Relaxed surfaces of Al5As3Se3 (Cm)

Miller indices refer to the conventional cell with roughly a = 6.9 Å, b = 11.9 Å, c = 6.9 Å, beta = 109.5°. A slab's termination, or an adsorbate's site, needn't be the most stable one. Unless it was free, the lattice is the bulk crystal's, which may come from another functional.

A (010) slab (10 Al, 6 As and 6 Se atoms), relaxed in r2SCAN:
22
Lattice="6.8346 0 0 2.3006 6.4656 0 0 0 23.8111" pbc="T T F"
Se 4.84 1.006 6.338
As 2.114 4.019 6.738
Al 4.212 2.992 7.361
Al 8.921 6.365 7.426
Al 1.137 3.171 8.825
As 1.419 0.778 8.916
Se 5.672 4.101 8.926
Al 0.163 0.107 10.85
Se 4.637 0.826 10.864
Al 4.586 3.262 10.941
As 2.276 4.099 10.876
Se 1.22 0.826 12.947
Al 1.168 3.262 12.87
As 5.693 4.099 12.935
Al 3.58 0.107 12.961
As 4.837 0.778 14.895
Se 2.255 4.101 14.885
Al 4.554 3.171 14.986
Al 7.629 2.992 16.45
Al 5.503 6.365 16.385
As 5.532 4.019 17.073
Se 1.422 1.006 17.473

A (33-1) slab (30 Al, 18 As and 18 Se atoms), relaxed in r2SCAN with the first 22 atoms held:
66
Lattice="6.8515 0 0 0.0335 19.3968 0 0 0 24.0176" pbc="T T F"
As 5.819 0.735 10.909
Al 1.108 6.544 11.005
Al 3.527 0.079 11.089
Al 5.693 3.109 11.134
As 1.13 4.07 11.123
Se 3.461 7.245 11.13
Al 3.438 9.669 11.11
Se 5.712 10.538 11.124
Se 1.125 13.711 11.093
Al 1.16 16.135 11.107
As 3.441 17.002 11.127
As 4.705 13.66 12.884
Al 6.812 0.073 12.98
Se 2.314 0.774 13.104
Al 2.29 3.197 13.085
Se 4.565 4.066 13.098
Se 6.829 7.24 13.068
Al 6.864 9.663 13.082
As 2.294 10.53 13.101
Al 2.413 13.004 13.064
Al 4.579 16.035 13.108
As 6.867 16.996 13.098
Se 5.178 1.071 6.302
As 1.277 13.68 6.945
As 3.587 16.96 6.948
Se 1.124 3.649 7.006
As 5.883 10.475 6.965
Se 3.463 7.276 7.073
Al 3.675 19.296 7.546
Al 5.866 2.908 7.57
Al 3.815 9.482 7.595
Al 1.509 15.943 7.628
Al 6.042 12.726 7.679
As 0.121 7.165 8.913
Al 4.64 6.592 9.024
Al 2.197 3.259 9.063
Al 6.824 9.547 9.082
As 2.274 10.542 9.142
Al 2.303 12.983 9.063
Al 4.549 16.227 9.071
Se 6.871 17.06 9.124
Se 2.178 0.772 9.184
As 4.499 4.08 9.167
Se 4.604 13.795 9.248
As 3.488 7.281 14.779
Se 5.702 0.758 15.036
Al 1.282 6.434 14.994
Al 5.669 13.08 15.025
Al 5.665 3.193 15.138
As 1.131 3.996 15.065
As 5.665 10.56 15.07
Se 1.211 13.709 15.067
Al 1.184 16.142 15.13
Se 3.472 17.074 15.055
Al 3.363 9.651 15.188
Al 4.674 6.137 16.427
Al 0.34 9.466 16.54
Al 5.032 15.967 16.535
Al 0.482 19.353 16.724
Al 2.494 2.908 16.816
Se 6.861 7.139 17.031
Se 4.713 13.757 17.084
Se 2.31 10.404 17.197
As 0.226 16.969 17.202
As 4.692 3.905 17.253
As 2.132 0.937 17.954

A (101) slab (30 Al, 18 As and 18 Se atoms), relaxed in r2SCAN with the first 22 atoms held:
66
Lattice="11.1917 0 0 0 11.8769 0 0 0 24.0193" pbc="T T F"
Se 7.034 0 10.908
Al 2.738 1.895 10.921
As 7.036 3.962 10.909
As 7.036 7.915 10.909
Al 2.738 9.982 10.921
Al 8.454 1.976 10.967
Se 1.461 3.995 10.965
Al 8.532 5.938 11.027
Se 1.461 7.881 10.965
Al 8.454 9.901 10.967
As 1.297 0 11.137
Se 9.864 1.943 12.939
As 4.247 1.976 12.883
Al 5.665 3.962 12.942
Al 11.14 4.043 12.895
Se 4.245 5.938 12.883
Al 11.14 7.833 12.895
Al 5.665 7.915 12.942
As 4.247 9.901 12.883
Se 9.864 9.934 12.939
Al 5.743 0 13.002
As 9.7 5.938 13.111
As 7.274 0 5.91
As 1.267 3.99 6.806
As 1.267 7.887 6.806
Se 1.423 0 6.949
Se 6.96 3.869 6.897
Se 6.96 8.008 6.897
Al 7.982 1.778 7.183
Al 7.982 10.099 7.183
Al 2.577 5.938 7.525
Al 2.484 2.105 7.554
Al 2.484 9.772 7.554
Al 5.667 4.047 8.819
Al 5.667 7.83 8.819
As 9.776 1.969 8.92
Al 0.036 3.957 8.942
Se 9.808 5.938 8.922
Al 0.036 7.92 8.942
As 9.776 9.908 8.92
Se 4.31 1.907 9.011
Se 4.31 9.97 9.011
Al 0.026 0 9.091
As 4.234 5.938 9.172
As 1.493 3.943 14.809
As 1.493 7.934 14.809
Se 1.518 0 14.909
Al 8.385 1.879 14.933
Se 7.09 4.036 14.932
Se 7.09 7.841 14.932
Al 8.385 9.998 14.933
Al 2.949 1.97 14.983
Al 2.915 5.938 14.977
Al 2.949 9.907 14.983
As 6.903 0 15.105
Al 10.814 0 16.371
Al 5.205 3.958 16.399
Al 5.205 7.919 16.399
Al 10.955 3.998 16.478
Al 10.955 7.879 16.478
Se 4.179 1.991 16.991
As 9.691 2.03 17.031
As 9.691 9.847 17.031
Se 4.179 9.886 16.991
As 4.105 5.938 17.133
Se 10.258 5.938 17.578

A (110) slab (10 Al, 6 As and 6 Se atoms), relaxed in r2SCAN with the first 8 atoms held:
22
Lattice="6.8515 0 0 1.1474 6.7661 0 0 0 24.5527" pbc="T T F"
Al 5.759 0.211 10.048
Se 5.794 2.525 10.769
Se 1.207 5.569 11.666
Al 3.481 6.396 11.932
Se 2.31 1.954 12.621
Al 4.663 2.588 12.945
As 4.642 4.989 13.553
Al 6.929 5.911 13.824
Se 5.717 3.681 6.932
As 6.67 0.111 7.777
Al 0.862 4.484 7.792
Al 1.97 0.762 8.546
As 2.332 3.039 8.919
Al 4.592 3.767 8.976
As 4.627 6.103 9.825
As 5.835 1.423 14.697
Al 1.375 2.009 14.789
As 1.197 4.389 15.407
Al 3.466 5.365 15.861
Al 5.953 3.425 16.166
Se 2.342 0.834 16.544
Se 4.399 4.106 17.649

A (13-1) slab (20 Al, 12 As and 12 Se atoms), relaxed in r2SCAN with the first 12 atoms held:
44
Lattice="7.8969 0 0 -2.0108 10.282 0 0 0 26.7115" pbc="T T F"
Se -0.004 6.85 11.033
Al 3.93 0.026 13.288
Al 1.991 3.406 13.429
Al 5.892 3.551 13.426
Al -1.982 10.257 13.424
Al 4.013 6.768 13.471
As 6.102 5.822 14.14
As -0.036 2.279 14.226
Se 1.926 5.706 14.222
Se -0.004 9.094 14.206
As 3.888 9.13 14.221
Se 3.968 2.281 14.265
Se 6.035 0.684 7.134
Al -0.114 2.104 7.619
As 5.532 7.699 7.626
Se 1.936 7.781 7.595
Al -0.184 8.662 7.578
As 1.957 0.825 7.704
As 0.299 4.447 7.678
Al 6.013 5.329 7.676
Se 4.015 3.965 7.902
Al 4.285 1.482 8.465
Al 1.922 7.991 9.956
Al 0.028 4.586 10.123
Al 5.84 7.808 10.075
Al 1.798 0.912 10.205
Al 3.886 4.485 10.262
As 3.985 0.067 10.734
As 1.896 3.278 10.994
Se 5.943 3.373 10.963
As 3.822 6.794 10.982
Se 5.69 10.117 10.957
Al 5.839 5.273 16.513
Al 0.109 2.404 16.728
Al 3.736 9.071 16.676
Al 0.184 9.243 16.695
Al 1.952 5.652 16.751
Se 5.901 8.051 17.439
Se 3.898 4.547 17.559
Se 5.974 1.052 17.655
As -0.06 4.582 17.685
As 1.914 7.926 17.678
As 2.044 1.185 17.752
Al 0.093 0.02 18.245
